Relaxed surfaces of MnMo3 (P4/nmm)

Miller indices refer to the conventional cell with roughly a = 3.1 Å, c = 12.4 Å. A slab's termination, or an adsorbate's site, needn't be the most stable one. Unless it was free, the lattice is the bulk crystal's, which may come from another functional.

A (001) slab (2 Mn and 6 Mo atoms), relaxed in r2SCAN:
8
Lattice="3.1513 0 0 0 3.1513 0 0 0 25.3893" pbc="T T F"
Mn 2.364 2.364 7.25
Mo 0.788 0.788 8.809
Mo 2.364 2.364 10.315
Mo 0.788 0.788 11.932
Mo 2.364 2.364 13.457
Mo 0.788 0.788 15.075
Mo 2.364 2.364 16.58
Mn 0.788 0.788 18.14

A (110) slab (10 Mn and 30 Mo atoms), relaxed in r2SCAN:
40
Lattice="4.4567 0 0 0 12.2635 0 0 0 23.4933" pbc="T T F"
Mn 0 0.757 7.303
Mo 2.228 2.337 7.332
Mo 0 9.927 7.332
Mn 2.228 11.507 7.303
Mo 0 3.767 7.395
Mo 2.228 5.377 7.397
Mo 0 6.886 7.397
Mo 2.228 8.497 7.395
Mn 2.228 0.746 9.479
Mo 0 2.264 9.505
Mo 2.228 3.749 9.505
Mo 0 5.364 9.517
Mo 2.228 6.9 9.517
Mo 0 8.515 9.505
Mo 2.228 10 9.504
Mn 0 11.518 9.479
Mn 0 0.706 11.747
Mo 2.228 2.251 11.747
Mo 0 3.735 11.747
Mo 2.228 5.371 11.747
Mo 0 6.893 11.747
Mo 2.228 8.529 11.747
Mo 0 10.012 11.747
Mn 2.228 11.557 11.747
Mn 2.228 0.746 14.014
Mo 0 2.264 13.989
Mo 2.228 3.749 13.988
Mo 0 5.364 13.976
Mo 2.228 6.9 13.976
Mo 0 8.515 13.988
Mo 2.228 10 13.989
Mn 0 11.518 14.014
Mo 0 3.767 16.099
Mo 2.228 5.377 16.096
Mo 0 6.886 16.096
Mo 2.228 8.497 16.098
Mn 0 0.757 16.19
Mo 2.228 2.337 16.161
Mo 0 9.927 16.161
Mn 2.228 11.507 16.19

A (104) slab (10 Mn and 30 Mo atoms), relaxed in r2SCAN:
40
Lattice="3.1513 0 0 0 17.5866 0 0 0 23.4918" pbc="T T F"
Mo 2.364 0.067 7.344
Mn 2.364 12.919 7.332
Mn 0.788 15.264 7.276
Mo 0.788 2.098 7.388
Mo 0.788 10.663 7.374
Mo 2.364 4.33 7.49
Mo 0.788 6.471 7.494
Mo 2.364 8.7 7.456
Mn 0.788 13.013 9.425
Mo 2.364 15.234 9.446
Mn 2.364 10.859 9.52
Mo 0.788 17.41 9.453
Mo 2.364 2.077 9.582
Mo 0.788 4.262 9.612
Mo 0.788 8.649 9.618
Mo 2.364 6.504 9.677
Mo 2.364 12.953 11.635
Mo 0.788 15.125 11.615
Mn 0.788 10.759 11.651
Mo 2.364 17.381 11.712
Mo 0.788 1.983 11.779
Mn 2.364 8.602 11.843
Mo 2.364 4.238 11.876
Mo 0.788 6.41 11.857
Mo 0.788 12.86 13.814
Mo 2.364 10.714 13.874
Mo 2.364 15.102 13.879
Mo 0.788 17.286 13.909
Mo 2.364 1.953 14.038
Mo 0.788 4.128 14.045
Mn 0.788 8.503 13.974
Mn 2.364 6.349 14.067
Mo 0.788 10.663 16.035
Mo 2.364 12.892 15.997
Mo 0.788 15.033 16.001
Mo 0.788 1.709 16.148
Mo 2.364 8.698 16.117
Mo 2.364 17.265 16.103
Mn 2.364 4.098 16.216
Mn 0.788 6.442 16.161

A (103) slab (10 Mn and 30 Mo atoms), relaxed in r2SCAN:
40
Lattice="3.1513 0 0 0 15.4846 0 0 0 26.699" pbc="T T F"
Mn 2.364 7.486 7.366
Mo 0.788 5.277 7.688
Mo 2.364 3.331 7.97
Mo 0.788 1.118 8.319
Mo 2.364 14.451 8.613
Mo 0.788 12.212 8.84
Mo 2.364 10.17 9.081
Mn 0.788 7.909 9.397
Mn 2.364 5.758 9.814
Mo 0.788 3.567 10.114
Mo 2.364 1.436 10.46
Mo 0.788 14.685 10.71
Mo 2.364 12.516 11.013
Mo 0.788 10.284 11.23
Mo 2.364 8.153 11.578
Mn 0.788 5.957 11.907
Mn 2.364 3.848 12.29
Mo 0.788 1.66 12.615
Mo 2.364 14.999 12.963
Mo 0.788 12.764 13.209
Mo 2.364 10.601 13.489
Mo 0.788 8.366 13.734
Mo 2.364 6.22 14.082
Mn 0.788 4.033 14.407
Mn 2.364 1.924 14.79
Mo 0.788 15.212 15.119
Mo 2.364 13.081 15.467
Mo 0.788 10.849 15.684
Mo 2.364 8.679 15.987
Mo 0.788 6.444 16.237
Mo 2.364 4.313 16.584
Mn 0.788 2.122 16.882
Mn 2.364 15.456 17.3
Mo 0.788 13.195 17.616
Mo 2.364 11.153 17.857
Mo 0.788 8.914 18.084
Mo 2.364 6.763 18.379
Mo 0.788 4.55 18.728
Mo 2.364 2.605 19.01
Mn 0.788 0.396 19.331
